Relaxed surfaces of K2Cd2S3O12 (P213)

Miller indices refer to the conventional cell with roughly a = 10.5 Å. A slab's termination, or an adsorbate's site, needn't be the most stable one. Unless it was free, the lattice is the bulk crystal's, which may come from another functional.

A (100) slab (8 Cd, 8 K, 48 O and 12 S atoms), relaxed in r2SCAN with the first 30 atoms held:
76
Lattice="10.3061 0 0 0 10.3061 0 0 0 27.472" pbc="T T F"
K 0.525 0.525 11.684
O 8.859 7.827 11.917
O 7.592 0.192 12.046
Cd 9.464 4.311 12.001
O 3.245 0.078 12.181
S 10.211 7.526 12.45
O 2.674 4.395 12.606
O 7.446 4.861 12.933
Cd 6.953 8.506 12.959
O 10.229 6.174 13.067
K 3.184 7.122 13.128
S 3.863 0.096 13.533
O 0.293 8.533 13.453
O 5.911 6.6 13.639
O 4.961 9.419 13.598
O 4.395 1.447 13.833
O 5.345 4.266 13.874
S 6.443 5.249 13.939
O 10.014 3.379 14.019
K 7.122 1.969 14.344
O 0.078 1.021 14.405
Cd 3.353 3.353 14.513
O 2.86 10.014 14.539
O 7.632 9.548 14.866
S 0.096 2.373 15.022
O 7.061 5.231 15.291
O 2.715 5.345 15.426
Cd 0.842 9.464 15.471
O 1.447 2.674 15.555
K 9.781 5.678 15.788
O 8.147 5.66 7.865
K 7.601 8.7 8.342
O 0.174 5.036 8.473
S 9.234 5.773 8.819
O 5.318 7.269 8.778
O 9.673 7.215 8.949
O 5.056 9.578 9.394
Cd 1.527 6.628 9.452
O 3.152 8.106 9.54
S 4.63 8.155 9.714
O 8.261 0.619 9.759
K 6.048 4.938 10.056
O 8.731 5.298 10.157
O 2.828 5.048 10.31
Cd 4.579 0.947 10.666
O 6.477 1.962 10.769
O 3.501 2.846 10.903
S 7.776 1.224 10.988
O 1.141 3.401 11.035
O 5.011 7.847 11.11
S 2.513 3.91 11.213
O 0.924 7.603 11.381
O 8.735 2.214 11.529
O 1.571 7.367 15.943
O 9.382 2.45 16.091
S 7.793 9.063 16.259
O 5.295 2.694 16.362
O 9.165 8.554 16.437
S 2.53 6.377 16.484
O 6.805 8 16.569
O 3.829 7.115 16.703
Cd 5.727 6.1 16.806
O 7.478 10.201 17.162
O 1.575 0.145 17.315
K 4.258 10.091 17.416
O 2.045 5.772 17.713
S 5.676 3.002 17.758
O 7.154 2.953 17.932
Cd 8.779 1.475 18.02
O 5.25 4.425 18.078
O 0.634 2.062 18.523
S 1.072 0.62 18.653
O 4.988 2.116 18.694
O 10.132 10.189 18.999
K 2.705 3.547 19.13
O 2.16 0.507 19.607

A (100) slab (8 Cd, 8 K, 48 O and 12 S atoms), relaxed in r2SCAN with the first 30 atoms held:
76
Lattice="10.3061 0 0 0 10.3061 0 0 0 27.6402" pbc="T T F"
O 0.078 1.021 11.912
K 7.122 1.969 11.851
Cd 3.353 3.353 12.02
O 2.86 10.014 12.046
O 7.632 9.548 12.373
S 0.096 2.373 12.53
O 7.061 5.231 12.799
O 2.715 5.345 12.933
Cd 0.842 9.464 12.978
O 1.447 2.674 13.062
K 9.781 5.678 13.295
O 1.774 7.446 13.528
O 9.419 2.439 13.628
O 9.285 8.398 13.743
S 7.933 9.016 13.725
S 2.78 6.443 13.916
O 4.132 7.061 13.898
O 4.266 2.715 14.012
O 6.927 8.013 14.113
K 4.628 9.781 14.345
O 6.6 2.479 14.578
Cd 5.995 5.995 14.662
O 7.868 10.114 14.707
O 1.908 10.229 14.841
S 5.249 2.78 15.11
O 2.479 5.911 15.267
Cd 8.506 1.8 15.62
O 8.013 5.446 15.594
O 5.231 4.132 15.728
K 1.969 3.184 15.789
O 2.587 5.114 8.139
O 0.632 3.718 8.648
O 2.821 2.738 8.74
S 2.119 3.994 8.93
O 0.052 6.998 9.042
K 1.01 0.856 9.197
O 8.659 8.701 9.556
O 3.348 10.005 9.673
Cd 9.67 4.897 9.877
K 2.948 7.061 10.02
S 9.752 7.838 10.096
O 2.168 4.406 10.4
O 7.538 4.562 10.511
O 0.485 8.664 10.738
Cd 6.855 8.268 10.795
O 5.91 6.342 10.927
S 3.876 10.283 11.003
O 9.121 6.895 11.084
O 4.365 1.37 11.177
O 5.027 9.354 11.284
S 6.487 5.061 11.43
O 9.978 3.353 11.514
O 5.42 4.058 11.46
O 4.825 1.8 16.127
S 1.334 0.093 16.21
O 0.267 1.095 16.18
O 10.18 6.105 16.356
O 9.518 3.783 16.464
S 9.029 5.176 16.637
O 3.967 8.564 16.556
O 0.757 9.117 16.713
Cd 1.702 7.191 16.845
O 5.638 6.795 16.902
O 2.385 0.592 17.129
O 7.321 0.747 17.241
S 4.599 7.621 17.545
K 8.101 8.398 17.62
Cd 4.517 0.256 17.763
O 8.501 5.454 17.967
O 3.506 6.758 18.085
K 6.163 4.297 18.443
O 5.205 8.461 18.598
S 7.272 1.159 18.71
O 7.974 2.415 18.9
O 5.785 1.435 18.992
O 7.74 0.039 19.501

A (110) slab (16 Cd, 16 K, 96 O and 24 S atoms), relaxed in r2SCAN with the first 86 atoms held:
152
Lattice="10.3061 0 0 0 14.5751 0 0 0 32.2942" pbc="T T F"
O 1.447 13.358 12.036
O 5.076 7.914 12.254
S 1.29 9.186 12.292
O 9.419 12.792 12.27
O 0.887 5.232 12.542
O 6.04 5.699 12.465
S 6.443 1.746 12.715
O 4.266 12.715 12.737
O 10.229 3.017 12.753
O 0.192 9.834 13.033
O 6.6 12.149 12.97
O 8.859 4.998 13.108
Cd 8.506 10.931 13.227
S 10.211 4.41 13.272
O 2.293 8.748 13.278
O 5.911 2.914 13.458
K 3.184 3.644 13.466
O 4.861 10.564 13.557
S 5.249 11.985 13.559
O 7.061 0.777 13.658
O 2.715 0.763 13.834
O 7.827 8.846 13.838
K 9.781 0.742 14.325
Cd 6.953 4.742 14.325
Cd 4.311 8.478 14.325
K 1.969 11.791 14.325
O 0.293 4.412 14.693
O 5.231 12.504 14.952
O 3.245 6.62 15.102
O 7.592 6.796 15.088
K 0.525 7.288 15.068
O 9.548 11.799 15.055
S 7.526 8.267 15.17
S 2.78 0.845 15.305
O 4.961 4.936 15.422
Cd 5.995 0 15.516
O 6.174 8.691 15.619
O 4.132 1.294 15.729
O 1.774 1.828 15.74
O 8.013 13.528 15.786
O 2.479 14.088 15.884
S 3.863 5.677 16.071
O 3.379 9.516 16.14
O 8.533 8.702 16.154
S 9.016 12.542 16.223
O 7.632 4.131 16.41
O 2.86 4.691 16.508
O 6.927 1.815 16.554
O 9.285 2.35 16.565
O 1.021 9.527 16.675
Cd 0.842 3.644 16.779
O 10.114 13.283 16.872
S 7.933 2.799 16.989
S 2.373 9.951 17.124
O 4.395 6.42 17.239
K 5.678 10.931 17.227
O 2.439 11.423 17.206
O 8.398 11.599 17.192
O 0.078 5.715 17.342
O 5.446 13.807 17.601
K 4.628 2.901 17.969
K 7.122 6.428 17.969
Cd 9.464 9.741 17.969
Cd 1.8 13.476 17.969
O 7.868 2.881 18.46
O 2.674 9.372 18.456
O 1.908 2.867 18.636
S 0.096 6.234 18.735
O 10.014 7.655 18.737
K 8.337 0 18.828
O 0.758 0.73 18.836
O 7.446 9.47 19.016
S 5.058 13.809 19.022
Cd 3.353 7.288 19.068
O 3.706 13.22 19.186
O 1.447 6.07 19.324
O 5.345 8.385 19.261
O 5.076 0.627 19.542
S 1.29 1.898 19.58
O 9.419 5.504 19.557
O 0.887 12.52 19.829
O 6.04 12.987 19.753
O 4.266 5.427 20.024
S 6.443 9.033 20.002
O 10.229 10.304 20.04
O 6.6 4.861 20.258
O 0.943 3.628 7.537
O 3.749 13.731 7.632
K 2.602 1.587 7.697
S 0.671 4.011 8.907
O 9.453 10.234 8.888
S 3.56 13.31 9.007
O 1.053 5.447 9.119
O 2.779 12.028 9.07
O 9.507 3.872 9.238
O 7.386 9.04 9.329
O 7.426 11.451 9.531
S 8.178 10.208 9.706
Cd 0.859 11.209 9.671
O 2.799 14.422 9.723
O 4.803 13.094 9.765
O 1.396 3.135 9.882
O 10.302 13.219 10.063
O 5.318 6.539 10.3
K 4.962 10.281 10.38
K 7.147 13.689 10.724
Cd 9.494 2.403 10.799
Cd 1.925 6.258 10.871
O 8.595 10.06 11.142
K 8.15 7.319 11.296
O 1.924 10.131 11.326
O 0.758 8.012 11.535
S 0.085 13.58 11.491
O 10.031 0.444 11.626
O 7.446 2.142 11.709
S 5.057 6.514 11.721
Cd 3.421 14.49 11.811
O 5.318 1.098 11.993
O 3.694 5.905 12.006
O 0.165 2.546 20.302
O 8.847 12.314 20.288
Cd 8.574 3.728 20.483
O 2.293 1.502 20.585
S 10.21 11.705 20.574
O 4.878 3.199 20.669
S 5.238 4.639 20.803
O 5.911 10.207 20.759
O 7.077 8.088 20.968
K 2.997 10.9 20.999
O 3.442 8.158 21.153
Cd 7.078 11.961 21.423
Cd 4.341 1.241 21.495
K 1.994 4.529 21.57
K 10.115 7.938 21.914
O 0.165 11.68 21.995
O 5.148 5 22.232
O 6.549 0.509 22.412
O 9.956 5.124 22.529
O 7.952 3.797 22.572
Cd 6.012 7.01 22.623
S 3.025 8.011 22.588
O 2.273 6.768 22.763
O 2.233 9.178 22.965
O 4.354 14.347 23.056
O 7.932 6.191 23.224
O 6.206 12.771 23.176
S 8.713 4.909 23.287
O 4.3 7.985 23.406
S 5.825 14.208 23.388
K 7.755 2.056 24.597
O 8.902 4.488 24.662
O 6.096 0.016 24.757

A (111) slab (16 Cd, 16 K, 96 O and 24 S atoms), relaxed in r2SCAN with the first 54 atoms held:
152
Lattice="14.5751 0 0 7.2875 12.6224 0 0 0 28.0607" pbc="T T F"
Cd 15.674 3.573 11.925
Cd 9.833 9.884 11.925
Cd 18.219 11.787 11.925
O 13.845 2.222 12.032
O 20.304 10.879 12.032
O 9.577 12.144 12.032
Cd 14.575 8.415 12.344
O 4.271 0.845 12.533
O 11.708 3.276 12.533
O 5.884 8.502 12.533
O 8.505 2.503 12.828
O 5.203 4.005 12.828
O 8.155 6.114 12.828
S 2.878 0.53 12.946
O 12.028 0.903 12.917
O 2.055 1.754 12.917
S 12.677 2.227 12.946
S 6.308 9.865 12.946
O 7.779 9.965 12.917
K 11.674 5.883 13.558
K 18.219 7.168 13.558
K 13.833 12.194 13.558
Cd 7.288 4.207 13.719
O 15.343 6.762 13.73
O 12.76 8.576 13.73
O 15.622 9.906 13.73
O 15.93 4.427 14.02
O 10.444 9.236 14.02
O 17.351 11.582 14.02
O 2.876 0.027 14.33
O 13.114 2.477 14.33
O 5.873 10.119 14.33
S 15.341 5.625 14.666
S 11.776 9.147 14.666
S 16.608 10.473 14.666
K 0 0 14.771
K 10.072 1.607 14.998
O 6.524 2.5 15.028
K 3.644 3.096 14.998
O 9.148 4.4 15.028
O 6.19 5.722 15.028
K 8.147 7.919 14.998
O 13.948 5.34 15.101
O 17.552 9.409 15.101
O 12.226 10.495 15.101
O 16.163 6.006 15.83
O 11.694 8.244 15.83
O 15.867 10.995 15.83
O 5.459 0.631 16.041
O 11.299 4.412 16.041
O 5.105 7.579 16.041
S 6.443 1.704 16.266
S 9.878 4.728 16.266
S 5.542 6.191 16.266
O 12.48 0.374 8.07
O 1.372 1.627 8.07
O 8.011 10.621 8.07
O 10.073 0.317 8.263
O 2.525 3.741 8.263
O 9.264 8.565 8.263
O 3.755 1.676 8.529
O 11.246 2.413 8.529
O 6.862 8.533 8.529
K 16.452 6.125 8.633
K 11.653 7.935 8.633
K 15.62 11.185 8.633
S 11.314 0.919 8.742
S 2.427 2.365 8.742
S 8.122 9.338 8.742
K 7.288 4.207 9.094
O 13.891 6.684 9.165
O 16.416 8.688 9.165
O 13.418 9.873 9.165
K 0 0 9.653
O 12.482 4.977 10.117
O 18.598 8.321 10.117
O 12.644 11.946 10.117
O 11.456 0.742 10.244
O 2.202 2.33 10.244
O 8.205 9.55 10.244
S 13.624 5.872 10.345
S 17.252 8.863 10.345
S 12.849 10.509 10.345
Cd 4.712 1.458 10.442
O 8.819 2.444 10.425
Cd 10.957 3.352 10.442
O 4.995 3.763 10.425
O 8.049 6.415 10.425
Cd 6.194 7.813 10.442
O 14.866 5.103 10.652
O 11.562 9.819 10.652
O 17.298 10.322 10.652
O 6.797 1.574 11.4
O 9.813 5.099 11.4
O 5.253 5.949 11.4
O 13.302 6.742 11.527
O 16.66 8.149 11.527
O 13.763 10.354 11.527
S 8.251 1.712 11.582
S 4.644 4.621 11.582
S 8.967 6.29 11.582
O 8.856 0.383 11.767
O 3.191 4.761 11.767
O 9.815 7.478 11.767
Cd 13.39 3.5 16.222
Cd 19.424 9.846 16.222
Cd 10.911 11.899 16.222
K 14.575 8.415 16.29
O 7.755 1.125 16.663
O 4.384 5.343 16.663
O 9.723 6.154 16.663
O 15.059 1.893 16.965
O 8.685 11.257 16.965
O 19.981 12.095 16.965
O 2.87 1.433 17.06
O 11.899 1.77 17.06
O 7.093 9.42 17.06
O 5.95 2.564 17.41
O 9.38 3.871 17.41
O 6.533 6.188 17.41
S 11.856 0.457 17.728
S 1.756 2.126 17.728
S 8.251 10.039 17.728
O 13.07 6.548 17.843
O 16.944 8.045 17.843
O 13.711 10.652 17.843
O 10.467 0.023 17.864
O 2.074 3.546 17.864
Cd 16.867 5.835 17.855
Cd 11.195 7.72 17.855
O 9.321 9.053 17.864
Cd 15.664 11.69 17.855
Cd 7.288 4.207 18.108
O 13.588 4.205 18.274
O 18.715 9.665 18.274
O 11.423 11.375 18.274
Cd 0 0 18.607
S 13.615 5.591 18.861
S 17.5 8.995 18.861
S 12.61 10.658 18.861
O 12.498 0.597 19.084
O 1.556 1.5 19.084
O 15.023 5.951 19.141
O 12.217 9.259 19.141
O 16.485 10.035 19.141
O 7.809 10.525 19.084
K 4.47 1.132 19.35
K 11.36 3.305 19.35
K 6.033 8.186 19.35
O 12.772 5.584 20.049
O 17.928 8.269 20.049
O 13.025 11.392 20.049
